Relaxed point defects in GaInAs2 (Pca21)

Each is one defect in a periodic cell, named by the atoms that it adds and removes. Nearby atoms may have rearranged, and its site needn't be the most stable one. Unless it was free, the lattice is the bulk crystal's, which may come from another functional.

One In vacancy (As32Ga16In15), relaxed in r2SCAN+rVV10:
63
Lattice="7.1461 -8.2926 0 0 -16.5852 0 14.2923 -16.5852 -13.5708" pbc="T T T"
As 13.766 -21.641 -11.265
As 17.205 -32.032 -11.118
As 13.602 -26.013 -11.114
As 17.172 -23.722 -11.118
As 13.607 -17.724 -11.118
As 17.317 -36.407 -10.96
As 17.35 -28.09 -10.956
As 13.764 -29.949 -10.945
In 16.074 -34.221 -10.195
Ga 16.097 -30.054 -10.191
Ga 12.491 -27.989 -10.181
In 16.068 -25.919 -10.193
In 12.556 -23.742 -10.246
Ga 15.977 -21.759 -10.228
Ga 12.556 -19.774 -10.229
In 12.485 -15.537 -10.179
As 12.464 -19.612 -7.755
As 8.846 -13.575 -7.753
As 12.439 -27.89 -7.726
As 8.891 -21.868 -7.734
As 9.019 -25.814 -7.557
As 12.603 -23.925 -7.589
As 9.021 -17.527 -7.552
As 12.579 -15.643 -7.543
Ga 11.358 -25.893 -6.797
Ga 7.776 -23.838 -6.791
In 11.335 -21.771 -6.77
In 7.743 -19.7 -6.785
Ga 11.359 -17.639 -6.792
Ga 7.773 -15.551 -6.788
In 11.282 -13.473 -6.777
In 7.744 -11.401 -6.78
As 11.414 -25.989 -4.313
As 7.823 -23.737 -4.322
As 11.407 -17.754 -4.305
As 7.816 -15.435 -4.314
As 11.279 -21.66 -4.131
As 7.676 -19.808 -4.148
As 11.209 -13.368 -4.123
As 7.676 -11.518 -4.144
In 8.948 -25.927 -3.381
Ga 8.948 -21.767 -3.384
Ga 5.348 -19.696 -3.385
In 8.94 -17.624 -3.381
In 5.357 -7.25 -3.39
In 5.387 -15.532 -3.27
Ga 8.891 -13.475 -3.283
Ga 5.376 -11.412 -3.28
As 5.35 -19.595 -0.937
As 1.865 -13.583 -0.937
As 1.721 -17.507 -0.755
As 5.626 -11.54 -0.839
As 1.724 -9.275 -0.752
As 5.226 -7.355 -0.765
As 1.468 -5.307 -0.84
As 5.457 -15.436 -0.65
In 6.546 -21.767 -0.008
In 2.859 -19.791 -0.034
Ga 6.488 -17.581 -0.021
Ga 3.059 -15.538 -0.019
In 3.118 -11.435 -0.031
Ga 6.486 -9.384 -0.025
Ga 2.848 -7.2 -0.027
